Relaxed structures from a DFT study of a Si dangling bond (backed by two O and one Si) near the interface of SiO2 on Si(001) (model 2)

They can include metastable forms and reference structures, such as a clean host or a free molecule. Learned potentials proposed many of the starting structures, and made any amorphous part.

A reaction's end (H7O85Si167, net moment 1 μB), relaxed in r2SCAN:
259
Lattice="12.1738 0 0 0 12.1738 0 0.0833 -0.0539 29.9199" pbc="T T T"
H 12.144 8.181 0.048
Si 9.084 6.95 0.194
Si 7.026 10.744 0.533
Si 4.124 5.255 0.666
O 7.87 7.934 0.656
Si 0.952 0.399 0.794
O 8.624 5.574 0.913
H 3.538 1.235 1.121
Si 10.071 3.005 1.072
O 3.896 6.808 1.055
Si 11.182 7.755 1.08
O 2.063 11.42 1.138
Si 4.924 1.763 1.217
Si 0.035 4.095 1.21
Si 10.922 11.638 1.24
Si 7.333 8.842 1.934
O 3.009 9.106 1.883
Si 6.16 0.056 2.208
Si 8.752 4.591 2.22
Si 1.151 2.331 2.279
Si 4.753 3.763 2.365
Si 3.563 7.656 2.412
Si 9.941 1.148 2.467
Si 12.073 6.068 2.454
Si 11.013 9.655 2.455
Si 2.531 10.568 2.453
Si 6.758 4.278 3.526
Si 5.609 8.006 3.506
Si 7.95 0.662 3.625
Si 9.052 9.192 3.614
Si 4.37 11.502 3.614
Si 2.971 3.008 3.671
Si 1.815 6.681 3.697
Si 10.291 5.459 3.812
Si 0.653 10.225 3.823
Si 11.667 1.811 3.861
Si 6.155 6.132 4.892
Si 3.697 1.172 4.973
Si 7.333 2.481 4.979
Si 2.414 4.845 5.042
Si 9.662 7.352 5.038
Si 4.963 9.722 5.015
Si 8.514 10.998 5.013
Si 10.995 3.656 5.148
Si 0.069 12.11 5.126
Si 1.245 8.436 5.166
Si 5.514 1.835 6.342
Si 4.316 5.486 6.3
Si 1.915 0.572 6.417
Si 9.134 3.037 6.418
Si 7.882 6.71 6.402
Si 11.524 7.892 6.43
Si 3.128 9.103 6.403
Si 6.728 10.369 6.405
Si 10.356 11.545 6.403
Si 0.64 4.279 6.475
Si 6.121 0.023 7.742
Si 4.917 3.667 7.704
Si 3.709 7.279 7.741
Si 9.757 1.2 7.763
Si 1.274 2.414 7.766
Si 8.53 4.878 7.76
Si 12.17 6.094 7.816
Si 7.306 8.539 7.767
Si 10.96 9.733 7.781
Si 2.514 10.932 7.778
Si 7.942 0.594 9.124
Si 11.603 1.803 9.111
Si 3.106 3.045 9.098
Si 6.719 4.256 9.122
Si 1.866 6.719 9.116
Si 5.494 7.923 9.133
Si 9.13 9.131 9.13
Si 0.648 10.342 9.109
Si 4.324 11.585 9.133
Si 10.345 5.47 9.154
Si 2.493 4.875 10.443
Si 0.051 -0.014 10.487
Si 3.706 1.231 10.499
Si 7.318 2.407 10.479
Si 10.964 3.617 10.476
Si 6.134 6.104 10.476
Si 9.748 7.324 10.491
Si 1.257 8.542 10.498
Si 4.904 9.762 10.497
Si 8.549 10.954 10.505
Si 9.131 2.997 11.845
Si 0.656 4.251 11.764
Si 4.316 5.482 11.821
Si 11.571 7.953 11.838
Si 1.884 0.586 11.857
Si 5.518 1.821 11.892
Si 7.937 6.732 11.863
Si 3.074 9.186 11.865
Si 6.723 10.359 11.871
Si 10.399 11.551 11.852
Si 1.277 2.449 13.139
Si 12.172 6.07 13.085
Si 3.731 7.333 13.139
Si 9.744 1.169 13.222
Si 4.958 3.692 13.226
Si 8.504 4.854 13.152
Si 7.378 8.576 13.252
Si 11.024 9.767 13.279
Si 2.459 10.967 13.319
Si 6.058 12.137 13.268
Si 10.348 5.414 14.436
Si 1.83 6.748 14.354
Si 11.627 1.834 14.478
Si 3.111 3.033 14.501
Si 7.896 0.535 14.596
Si 5.54 7.936 14.551
Si 6.767 4.322 14.651
Si 9.2 9.206 14.66
Si 0.636 10.385 14.736
Si 4.276 11.512 14.74
Si 2.444 4.944 15.662
Si 9.886 7.253 15.735
Si 10.963 3.619 15.834
Si 7.394 2.426 15.898
Si 1.327 8.429 15.925
Si 12.171 0.157 16.017
Si 3.673 1.276 15.973
Si 6.1 6.176 16.007
Si 4.898 9.596 16.099
Si 8.521 10.988 16.129
Si 0.589 4.516 17.005
Si 4.008 5.972 17.056
Si 11.75 7.412 17.086
Si 5.562 1.929 17.243
Si 9.348 2.572 17.214
O 7.217 6.679 17.15
Si 10.124 0.242 17.251
Si 3.269 8.265 17.292
Si 1.795 0.932 17.355
Si 6.796 9.928 17.489
O 0.079 5.955 17.652
O 5.268 3.264 18.13
H 2.16 11.978 18.248
O 6.025 0.751 18.268
Si 7.318 7.745 18.405
O 11.375 8.285 18.396
Si 1.443 3.012 18.552
O 9.127 3.319 18.683
Si 4.242 4.367 18.737
O 2.985 8.586 18.881
Si 6.037 11.505 19.042
O 2.867 3.586 19.137
O 8.824 7.698 19.063
O 9.749 10.116 19.241
Si 10.155 8.572 19.406
Si 10.443 11.572 19.402
O 6.229 7.245 19.504
O 4.535 11.262 19.617
O 0.413 2.905 19.802
O 12.019 11.552 19.845
O 4.938 4.971 20.06
Si 8.869 3.166 20.277
O 7.048 11.609 20.32
O 7.849 1.935 20.531
Si 2.89 8.315 20.479
O 9.637 0.067 20.644
Si 5.387 6.428 20.63
O 2.305 -0.033 20.761
O 4.003 7.226 20.947
O 1.366 7.905 20.855
O 10.815 8.413 20.865
Si 8.108 0.424 21.044
O 10.27 2.855 21.02
O 8.201 4.471 20.971
Si 3.632 11.212 20.957
Si 0.727 12.017 21.138
Si 11.859 2.685 21.221
O 3.191 9.696 21.253
Si 12.112 7.805 21.621
O 0.128 1.219 21.73
O 11.76 6.234 21.733
O 6.589 8.99 21.849
H 6.568 9.951 21.803
O 6.298 6.022 21.921
O 4.543 11.709 22.195
Si 7.3 4.795 22.295
O 0.645 10.899 22.274
O 0.128 3.737 22.35
H 7.943 0.296 22.494
O 6.533 3.428 22.747
H 6.492 8.777 22.784
Si 12.018 5.207 22.936
O 12.166 8.55 23.075
Si 12.185 10.113 23.513
O 8.221 5.213 23.572
Si 4.567 -0.012 23.743
O 1.147 5.74 23.708
O 4.938 1.554 23.751
O 10.696 10.708 23.772
O 10.8 5.278 23.981
Si 6.085 2.629 24.086
O 3.107 11.863 24.375
Si 9.411 4.776 24.587
O 5.687 11.366 24.587
O 9.53 3.161 24.705
O 7.313 1.836 24.806
O 0.959 10.353 24.818
O 8.187 10.626 24.754
O 6.315 8.86 24.934
O 3.229 5.21 25.027
O 5.605 6.338 24.957
Si 9.713 11.075 25.003
O 5.468 3.719 25.098
O 9.65 0.52 25.198
Si 1.642 5.386 25.187
Si 6.709 10.383 25.337
Si 8.819 1.899 25.416
Si 2.356 10.909 25.439
Si 4.737 5.084 25.506
O 0.969 3.964 25.622
Si 6.047 7.585 25.884
O 3.322 9.676 25.855
O 9.203 5.449 26.052
O 1.262 6.618 26.174
O 10.286 10.166 26.21
O 2.911 2.41 26.54
O 7.389 7.243 26.713
O 0.443 1.543 26.814
Si 1.383 2.888 26.767
O 2.098 11.701 26.821
O 4.866 7.905 26.938
O 8.762 2.211 27
O 6.647 10.528 26.963
H 3.631 2.627 27.144
O 4.733 5.159 27.122
Si 8.289 6.016 27.261
Si 3.725 8.988 27.273
O 12.005 8.492 27.484
Si 0.891 0.204 27.646
Si 1.081 7.422 27.571
Si 11.108 9.86 27.558
O 7.313 4.808 27.748
O 11.977 11.2 27.842
O 2.416 8.287 27.911
O 5.437 2.913 28.073
O 1.182 3.666 28.154
Si 5.78 4.504 28.15
O 5.502 0.291 28.258
O 4.398 10.057 28.303
Si 5.819 10.862 28.35
O 9.282 0.142 28.482
Si 8.878 1.712 28.518
O 9.164 6.587 28.505
O 0.917 6.262 28.709
O 9.986 9.771 28.75
Si 5.867 1.67 29.036
O 1.299 0.703 29.137
O 7.462 1.813 29.285
Si 1.325 4.781 29.292
O 9.882 2.641 29.38
O 5.509 5.122 29.609
Si 9.39 11.086 29.574
O 2.894 4.74 29.752

A reaction's end (H7O85Si167, net moment 1 μB), relaxed in r2SCAN:
259
Lattice="12.1738 0 0 0 12.1738 0 0.0833 -0.0539 29.9199" pbc="T T T"
H 12.144 8.178 0.05
Si 9.088 6.948 0.2
Si 7.049 10.746 0.533
Si 4.128 5.247 0.66
O 7.871 7.931 0.655
Si 0.954 0.406 0.81
O 8.624 5.573 0.919
H 3.547 1.229 1.111
Si 10.081 3.007 1.084
O 3.884 6.798 1.05
Si 11.183 7.753 1.084
O 2.064 11.421 1.136
Si 4.933 1.759 1.213
Si 0.044 4.096 1.213
Si 10.929 11.642 1.252
Si 7.335 8.84 1.932
O 3.005 9.098 1.879
Si 6.167 0.051 2.206
Si 8.753 4.589 2.224
Si 1.153 2.333 2.29
Si 4.756 3.757 2.363
Si 3.56 7.648 2.407
Si 2.532 10.562 2.448
Si 9.94 1.148 2.475
Si 12.073 6.066 2.457
Si 11.013 9.653 2.458
Si 6.758 4.271 3.528
Si 5.607 7.998 3.499
Si 7.949 0.659 3.629
Si 9.051 9.185 3.614
Si 4.372 11.494 3.608
Si 2.976 3.002 3.673
Si 1.815 6.673 3.698
Si 10.292 5.456 3.814
Si 0.655 10.22 3.821
Si 11.666 1.81 3.868
Si 6.148 6.123 4.89
Si 3.696 1.161 4.97
Si 7.327 2.475 4.984
Si 2.41 4.835 5.045
Si 9.657 7.347 5.039
Si 4.957 9.711 5.01
Si 8.51 10.99 5.011
Si 0.067 12.104 5.123
Si 10.991 3.652 5.152
Si 1.24 8.427 5.162
Si 5.506 1.826 6.344
Si 4.31 5.476 6.303
Si 1.913 0.56 6.412
Si 9.131 3.03 6.42
Si 7.875 6.7 6.399
Si 11.519 7.883 6.427
Si 3.121 9.09 6.398
Si 6.723 10.356 6.399
Si 10.354 11.536 6.397
Si 0.636 4.267 6.48
Si 6.114 0.008 7.733
Si 4.901 3.655 7.711
Si 3.698 7.268 7.741
Si 9.757 1.189 7.757
Si 1.269 2.395 7.766
Si 8.519 4.869 7.76
Si 12.161 6.085 7.813
Si 7.297 8.527 7.763
Si 10.956 9.724 7.776
Si 2.502 10.916 7.77
Si 7.939 0.579 9.107
Si 11.603 1.773 9.113
Si 3.087 3.034 9.111
Si 6.707 4.245 9.121
Si 1.851 6.71 9.117
Si 5.483 7.913 9.128
Si 9.127 9.116 9.12
Si 0.639 10.328 9.11
Si 4.311 11.568 9.117
Si 10.338 5.455 9.15
Si 3.687 1.199 10.489
Si 7.306 2.385 10.463
Si 10.962 3.592 10.46
Si 2.461 4.87 10.454
Si 6.117 6.095 10.472
Si 9.745 7.312 10.485
Si 1.244 8.531 10.502
Si 4.889 9.753 10.488
Si 8.544 10.941 10.487
Si 0.04 12.129 10.507
Si 9.135 2.953 11.811
Si 0.62 4.243 11.785
Si 4.292 5.478 11.814
Si 7.929 6.726 11.847
Si 11.563 7.934 11.849
Si 6.715 10.363 11.841
Si 1.879 0.56 11.872
Si 5.503 1.787 11.866
Si 3.062 9.181 11.863
Si 10.381 11.499 11.868
Si 1.269 2.434 13.137
Si 8.518 4.82 13.085
Si 12.141 6.064 13.123
Si 3.707 7.331 13.139
Si 9.729 1.129 13.211
Si 4.918 3.653 13.175
Si 7.369 8.594 13.217
Si 10.996 9.716 13.319
Si 2.45 10.939 13.347
Si 6.053 12.122 13.263
Si 11.618 1.79 14.448
Si 1.819 6.729 14.372
Si 3.098 3.033 14.503
Si 6.759 4.264 14.521
Si 10.288 5.422 14.457
Si 5.537 7.953 14.511
Si 7.888 0.509 14.602
Si 9.153 9.159 14.703
Si 0.616 10.34 14.76
Si 4.288 11.495 14.751
Si 2.555 4.977 15.694
Si 7.419 2.444 15.845
Si 10.991 3.599 15.77
Si 6.368 6.194 15.815
Si 9.418 7.104 15.865
Si 12.164 0.136 16.014
Si 3.685 1.275 15.964
Si 1.176 8.341 15.961
Si 4.881 9.562 16.119
Si 8.501 10.971 16.166
O 7.884 6.647 16.431
Si 0.619 4.489 16.955
Si 4.237 6.021 17.034
Si 11.499 7.292 17.12
Si 5.588 1.986 17.192
Si 9.372 2.606 17.179
Si 10.117 0.268 17.251
Si 1.806 0.902 17.339
Si 3.226 8.216 17.279
O 12.134 5.861 17.61
Si 6.764 9.936 17.567
O 5.326 3.318 18.088
O 6.083 0.846 18.237
H 2.167 11.948 18.235
Si 1.461 2.988 18.504
O 11.338 8.129 18.497
O 9.169 3.4 18.629
Si 4.273 4.385 18.705
O 3.007 8.542 18.877
O 2.894 3.585 19.028
Si 6.033 11.613 19.01
O 9.871 10.169 19.225
O 6.302 7.012 19.44
O 8.845 7.826 19.395
Si 7.276 8.323 19.352
Si 10.492 11.653 19.414
Si 10.241 8.64 19.547
O 4.539 11.416 19.61
O 0.476 2.898 19.79
O 12.062 11.658 19.869
O 4.864 4.908 20.114
Si 8.921 3.238 20.225
O 7.072 11.714 20.284
O 7.892 2.011 20.453
Si 2.965 8.333 20.485
Si 5.401 6.343 20.635
O 9.654 0.102 20.661
O 2.334 0.036 20.801
O 6.904 9.073 20.75
O 4.101 7.267 20.95
O 1.467 7.91 20.933
H 7.103 10.013 20.854
Si 8.133 0.524 21.022
O 10.316 2.889 20.96
O 8.264 4.521 20.966
O 10.988 8.634 20.97
Si 3.666 11.284 20.962
Si 11.9 2.734 21.203
O 3.261 9.747 21.193
Si 0.76 12.088 21.18
Si 12.22 7.89 21.71
O 0.156 1.287 21.779
O 11.751 6.348 21.783
O 6.313 5.983 21.934
O 4.573 11.732 22.215
O 0.147 3.828 22.296
Si 7.358 4.792 22.3
O 0.683 10.953 22.3
H 7.94 0.423 22.471
O 6.626 3.403 22.741
Si 12.036 5.27 22.94
O 0.131 8.603 23.175
O 8.266 5.227 23.576
Si 0.072 10.179 23.562
O 4.985 1.577 23.749
O 1.178 5.774 23.709
H 3.219 8.003 23.674
Si 4.614 0.012 23.761
O 10.736 10.731 23.785
O 10.837 5.295 24.005
Si 6.142 2.637 24.088
O 3.157 11.911 24.411
Si 9.446 4.786 24.603
O 5.729 11.396 24.608
O 9.567 3.171 24.712
O 7.354 1.839 24.825
O 8.225 10.643 24.755
O 6.341 8.879 24.947
O 0.989 10.465 24.874
O 3.262 5.201 25.007
O 5.63 6.351 24.951
Si 9.747 11.089 25.016
O 5.525 3.743 25.079
O 9.694 0.532 25.218
Si 1.678 5.396 25.182
Si 6.746 10.392 25.336
Si 8.86 1.909 25.431
Si 4.77 5.093 25.493
Si 2.408 10.97 25.485
O 0.994 3.974 25.603
Si 6.07 7.6 25.876
O 3.348 9.713 25.88
O 9.226 5.452 26.066
O 1.31 6.618 26.186
O 10.319 10.172 26.218
O 2.934 2.448 26.549
O 7.404 7.245 26.716
O 0.47 1.552 26.81
Si 1.399 2.905 26.76
O 4.88 7.904 26.929
O 2.167 11.75 26.877
O 8.799 2.228 27.012
O 6.692 10.544 26.968
O 4.753 5.157 27.111
H 3.646 2.649 27.167
Si 8.302 6.021 27.266
Si 3.757 8.996 27.283
O 12.039 8.498 27.484
Si 1.115 7.429 27.577
Si 11.146 9.868 27.562
Si 0.919 0.227 27.663
O 7.329 4.81 27.755
O 12.021 11.206 27.841
O 2.446 8.298 27.922
O 5.454 2.915 28.073
O 1.166 3.687 28.14
Si 5.794 4.508 28.146
O 5.523 0.293 28.259
O 4.442 10.051 28.317
Si 5.856 10.867 28.349
O 9.304 0.147 28.486
Si 8.9 1.716 28.526
O 9.177 6.588 28.512
O 0.942 6.276 28.722
O 10.024 9.78 28.755
Si 5.885 1.673 29.035
O 1.29 0.738 29.159
O 7.48 1.818 29.287
Si 1.332 4.785 29.291
O 9.901 2.643 29.393
O 5.514 5.124 29.605
Si 9.414 11.089 29.576
O 2.903 4.719 29.744

A reaction's end (H7O85Si167, net moment 1 μB), relaxed in r2SCAN:
259
Lattice="12.1738 0 0 0 12.1738 0 0.0833 -0.0539 29.9199" pbc="T T T"
H 12.13 8.182 0.054
Si 9.075 6.952 0.205
Si 7.032 10.75 0.537
Si 4.114 5.251 0.664
O 7.858 7.936 0.659
Si 0.94 0.409 0.814
O 8.611 5.578 0.925
H 3.532 1.234 1.116
Si 10.066 3.01 1.088
O 3.87 6.802 1.055
Si 11.17 7.757 1.089
O 2.05 11.423 1.141
Si 4.918 1.763 1.218
Si 0.03 4.099 1.216
Si 10.914 11.645 1.256
Si 7.321 8.844 1.937
O 2.991 9.101 1.884
Si 6.152 0.055 2.21
Si 8.74 4.593 2.229
Si 1.139 2.336 2.294
Si 4.742 3.761 2.368
Si 3.546 7.651 2.413
Si 9.926 1.152 2.479
Si 12.06 6.069 2.461
Si 10.999 9.656 2.463
Si 2.518 10.566 2.453
Si 6.744 4.274 3.532
Si 5.593 8.001 3.504
Si 7.934 0.662 3.634
Si 9.037 9.189 3.618
Si 4.358 11.498 3.613
Si 2.962 3.006 3.678
Si 1.801 6.677 3.703
Si 10.278 5.46 3.819
Si 0.641 10.224 3.827
Si 11.652 1.813 3.872
Si 6.134 6.127 4.895
Si 3.682 1.165 4.974
Si 7.313 2.479 4.989
Si 2.396 4.839 5.05
Si 9.643 7.351 5.043
Si 4.943 9.715 5.014
Si 8.496 10.994 5.016
Si 0.053 12.108 5.128
Si 10.977 3.656 5.156
Si 1.226 8.431 5.167
Si 5.492 1.83 6.349
Si 4.296 5.48 6.308
Si 1.899 0.564 6.417
Si 9.117 3.034 6.425
Si 7.861 6.704 6.404
Si 11.505 7.887 6.432
Si 3.108 9.094 6.403
Si 6.709 10.36 6.404
Si 10.34 11.54 6.402
Si 0.622 4.271 6.485
Si 6.1 0.012 7.738
Si 4.887 3.659 7.716
Si 3.684 7.272 7.746
Si 9.743 1.193 7.762
Si 1.255 2.399 7.772
Si 8.505 4.873 7.765
Si 12.147 6.089 7.818
Si 7.284 8.531 7.768
Si 10.942 9.729 7.781
Si 2.488 10.92 7.774
Si 7.925 0.584 9.112
Si 11.589 1.777 9.119
Si 3.073 3.038 9.117
Si 6.693 4.249 9.126
Si 1.837 6.714 9.122
Si 5.469 7.917 9.133
Si 9.113 9.12 9.125
Si 0.626 10.333 9.115
Si 4.297 11.572 9.121
Si 10.324 5.46 9.156
Si 3.674 1.203 10.494
Si 7.293 2.389 10.468
Si 10.949 3.597 10.466
Si 2.447 4.874 10.459
Si 6.104 6.099 10.477
Si 9.731 7.316 10.49
Si 1.23 8.535 10.507
Si 4.875 9.757 10.493
Si 8.531 10.945 10.493
Si 12.2 12.133 10.513
Si 9.121 2.957 11.816
Si 0.607 4.247 11.79
Si 4.279 5.483 11.819
Si 6.701 10.367 11.846
Si 1.866 0.565 11.877
Si 5.489 1.792 11.871
Si 7.915 6.73 11.852
Si 11.549 7.938 11.854
Si 3.049 9.186 11.868
Si 10.367 11.503 11.873
Si 1.255 2.439 13.142
Si 8.504 4.824 13.09
Si 12.127 6.068 13.129
Si 3.693 7.336 13.144
Si 9.715 1.133 13.216
Si 4.905 3.657 13.18
Si 7.355 8.599 13.223
Si 10.982 9.72 13.325
Si 6.04 12.126 13.268
Si 2.437 10.944 13.353
Si 1.806 6.734 14.378
Si 11.604 1.794 14.453
Si 3.085 3.038 14.508
Si 6.745 4.268 14.527
Si 10.274 5.426 14.462
Si 5.523 7.958 14.517
Si 7.874 0.513 14.608
Si 9.139 9.163 14.709
Si 0.602 10.345 14.765
Si 4.275 11.499 14.756
Si 2.542 4.981 15.7
Si 10.977 3.603 15.775
Si 6.354 6.198 15.821
Si 7.405 2.448 15.852
Si 9.404 7.108 15.87
Si 12.15 0.14 16.019
Si 3.671 1.28 15.969
Si 1.163 8.345 15.967
Si 4.868 9.567 16.125
Si 8.487 10.975 16.172
O 7.871 6.651 16.436
Si 0.605 4.493 16.96
Si 4.224 6.025 17.04
Si 11.486 7.296 17.125
Si 5.574 1.991 17.198
Si 9.359 2.61 17.184
Si 10.104 0.272 17.256
Si 1.793 0.906 17.344
Si 3.213 8.221 17.286
O 12.12 5.865 17.616
Si 6.751 9.94 17.574
O 5.312 3.323 18.094
O 6.065 0.85 18.244
H 2.154 11.952 18.24
Si 1.447 2.992 18.509
O 11.324 8.135 18.501
O 9.157 3.404 18.634
Si 4.259 4.39 18.711
O 2.997 8.547 18.885
O 2.88 3.59 19.034
Si 6.019 11.617 19.016
O 9.855 10.172 19.231
O 6.287 7.018 19.449
O 8.833 7.828 19.399
Si 7.264 8.327 19.36
Si 10.478 11.656 19.418
Si 10.227 8.644 19.551
O 4.526 11.415 19.617
O 0.461 2.903 19.794
O 12.048 11.661 19.873
O 4.85 4.913 20.121
Si 8.908 3.242 20.23
O 7.058 11.718 20.289
O 7.879 2.015 20.456
Si 2.952 8.337 20.493
Si 5.387 6.348 20.644
O 9.641 0.106 20.665
O 2.32 0.037 20.805
O 6.899 9.078 20.76
O 1.455 7.914 20.94
H 7.093 10.019 20.858
Si 8.12 0.528 21.027
O 10.302 2.894 20.966
O 8.25 4.524 20.971
O 4.087 7.272 20.962
O 10.976 8.639 20.974
Si 3.652 11.286 20.97
Si 11.887 2.738 21.207
O 3.249 9.749 21.205
Si 0.746 12.092 21.184
Si 12.207 7.894 21.715
O 0.143 1.291 21.782
O 11.738 6.351 21.787
O 6.301 5.986 21.941
O 4.559 11.74 22.221
O 0.136 3.832 22.3
Si 7.343 4.792 22.305
O 0.667 10.957 22.304
H 7.927 0.427 22.475
O 6.606 3.404 22.741
Si 12.023 5.274 22.944
O 0.119 8.608 23.179
H 9.089 8.042 23.46
O 8.249 5.219 23.585
Si 12.229 10.184 23.566
O 1.164 5.779 23.714
Si 4.598 0.017 23.767
O 4.968 1.582 23.76
O 10.72 10.736 23.787
O 10.822 5.298 24.007
Si 6.127 2.641 24.091
O 3.14 11.912 24.415
Si 9.434 4.788 24.609
O 5.712 11.4 24.616
O 9.56 3.173 24.722
O 7.343 1.844 24.825
O 8.208 10.653 24.759
O 0.971 10.47 24.878
O 3.25 5.208 25.01
O 5.617 6.358 24.955
O 6.33 8.884 24.952
Si 9.733 11.093 25.02
O 5.515 3.75 25.083
O 9.682 0.536 25.225
Si 1.666 5.398 25.186
Si 6.731 10.398 25.342
Si 8.847 1.912 25.436
Si 4.758 5.099 25.497
Si 2.393 10.969 25.488
O 0.985 3.975 25.606
Si 6.059 7.605 25.881
O 3.328 9.706 25.875
O 9.215 5.456 26.071
O 1.297 6.618 26.191
O 10.304 10.174 26.221
O 2.925 2.449 26.556
O 7.393 7.25 26.721
O 0.462 1.553 26.812
Si 1.389 2.907 26.765
O 4.87 7.909 26.934
O 2.155 11.746 26.883
O 8.78 2.229 27.017
O 6.679 10.549 26.973
O 4.74 5.162 27.114
H 3.637 2.653 27.172
Si 8.29 6.026 27.271
Si 3.741 8.998 27.282
O 12.025 8.5 27.488
Si 1.101 7.431 27.582
Si 11.131 9.87 27.565
Si 0.908 0.227 27.667
O 7.316 4.816 27.759
O 12.007 11.209 27.844
O 2.433 8.3 27.925
O 5.441 2.92 28.078
O 1.154 3.689 28.144
Si 5.781 4.513 28.151
O 5.509 0.298 28.263
O 4.424 10.059 28.314
Si 5.839 10.872 28.352
O 9.29 0.15 28.491
Si 8.884 1.719 28.531
O 9.165 6.592 28.518
O 0.928 6.279 28.726
O 10.01 9.783 28.759
Si 5.871 1.677 29.04
O 1.277 0.739 29.163
O 7.465 1.82 29.294
Si 1.318 4.788 29.295
O 9.886 2.646 29.397
O 5.5 5.129 29.61
Si 9.398 11.091 29.58
O 2.889 4.723 29.749
